Relaxed surfaces of Sr2HfO4 (I4/mmm)

Miller indices refer to the conventional cell with roughly a = 4.1 Å, c = 12.5 Å. A slab's termination, or an adsorbate's site, needn't be the most stable one. Unless it was free, the lattice is the bulk crystal's, which may come from another functional.

A (001) slab (2 Hf, 8 O and 4 Sr atoms), relaxed in r2SCAN:
14
Lattice="4.0903 0 0 0 4.0903 0 0 0 25.9614" pbc="T T F"
O 0 0 7.713
Sr 2.045 2.045 7.94
Hf 0 0 9.763
O 2.045 0 9.774
O 0 2.045 9.774
Sr 2.045 2.045 11.686
O 0 0 11.885
O 2.045 2.045 14.076
Sr 0 0 14.275
O 2.045 0 16.187
O 0 2.045 16.187
Hf 2.045 2.045 16.198
Sr 0 0 18.021
O 2.045 2.045 18.249

A (110) slab (4 Hf, 16 O and 8 Sr atoms), relaxed in r2SCAN with the first 12 atoms held:
28
Lattice="5.7846 0 0 -2.8923 6.3725 0 0 0 26.9692" pbc="T T F"
Hf 2.892 0 12.038
Sr 0 1.879 12.038
O 2.892 2.094 12.038
O 0 4.278 12.038
Sr 2.892 4.494 12.038
O 1.446 0 13.485
O 4.338 0 13.485
Hf 0 0 14.931
Sr 2.892 1.879 14.931
O 0 2.094 14.931
O 2.892 4.278 14.931
Sr 0 4.494 14.931
O 1.923 0 8.161
Hf 0.241 0 9.139
Sr 3.041 1.929 9.228
O -0.215 2.005 9.177
Sr 0.149 4.444 9.228
O 2.677 4.368 9.177
O 4.163 0 10.437
O 1.214 0 10.82
O 4.107 0 16.149
O 1.271 0 16.532
Sr 0.149 1.929 17.741
Sr 3.041 4.444 17.741
Hf 3.133 0 17.83
O 2.677 2.005 17.792
O -0.215 4.368 17.792
O 4.815 0 18.808

A (101) slab (8 Hf, 32 O and 16 Sr atoms), relaxed in r2SCAN:
56
Lattice="4.0903 0 0 0 13.3852 0 0 0 30.9786" pbc="T T F"
O 0 1.084 7.847
Sr 2.045 2.265 8.416
Sr 0 9.182 8.471
O 0 6.742 9.255
O 0 11.292 9.326
O 2.045 4.558 9.387
O 2.045 8.685 9.538
Hf 0 13.366 9.485
Hf 2.045 6.527 9.636
O 2.045 0.012 9.749
O 0 1.872 10.523
Sr 2.045 11.077 10.863
Sr 0 4.129 11.038
O 2.045 6.412 11.566
O 0 12.752 11.628
Sr 2.045 1.155 12.037
Sr 0 7.82 12.428
O 2.045 3.547 12.721
O 0 10.092 13.026
O 0 5.491 13.432
Hf 2.045 5.415 13.534
Hf 0 12.144 13.505
O 2.045 12.099 13.62
O 2.045 7.462 14.143
O 0 0.683 14.342
Sr 2.045 9.767 14.883
Sr 0 2.98 15.022
O 2.045 4.83 15.425
O 0 11.498 15.554
Sr 2.045 13.348 15.957
Sr 0 6.561 16.096
O 2.045 2.26 16.637
O 0 8.866 16.836
O 0 4.229 17.358
Hf 0 10.913 17.445
Hf 2.045 4.184 17.473
O 2.045 10.837 17.546
O 2.045 6.236 17.953
O 0 12.781 18.258
Sr 2.045 8.508 18.551
Sr 0 1.787 18.942
O 2.045 3.576 19.351
O 0 9.916 19.413
Sr 2.045 12.199 19.941
Sr 0 5.251 20.115
O 2.045 1.071 20.456
O 0 2.931 21.229
Hf 0 9.801 21.343
O 0 7.643 21.44
Hf 2.045 2.962 21.494
O 0 11.77 21.592
O 2.045 5.036 21.653
O 2.045 9.586 21.724
Sr 2.045 7.146 22.508
Sr 0 0.678 22.563
O 2.045 1.858 23.131

A (100) slab (6 Hf, 24 O and 12 Sr atoms), relaxed in r2SCAN:
42
Lattice="4.0903 0 0 0 12.7449 0 0 0 25.6258" pbc="T T F"
O 0 0 7.627
O 0 6.372 7.593
Hf 2.045 6.372 7.8
Sr 2.045 1.923 7.958
Sr 2.045 10.822 7.958
O 2.045 4.306 8.058
O 2.045 8.439 8.058
O 0 2.094 9.641
O 0 10.651 9.641
Hf 0 0 9.67
Sr 0 4.504 9.677
Sr 0 8.241 9.677
O 2.045 0 9.766
O 2.045 6.372 9.767
O 0 0 11.756
O 0 6.372 11.777
Hf 2.045 6.372 11.825
Sr 2.045 1.877 11.862
O 2.045 4.282 11.906
O 2.045 8.463 11.906
Sr 2.045 10.868 11.862
O 0 2.09 13.72
O 0 10.654 13.72
Hf 0 0 13.8
O 2.045 0 13.848
Sr 0 4.496 13.764
Sr 0 8.249 13.764
O 2.045 6.372 13.87
O 0 0 15.859
Sr 2.045 1.868 15.949
O 0 6.372 15.86
Sr 2.045 10.876 15.949
O 2.045 4.279 15.985
Hf 2.045 6.372 15.956
O 2.045 8.466 15.985
O 0 2.066 17.568
O 0 10.679 17.568
Sr 0 4.449 17.668
Sr 0 8.295 17.668
Hf 0 0 17.826
O 2.045 0 18.033
O 2.045 6.372 17.999
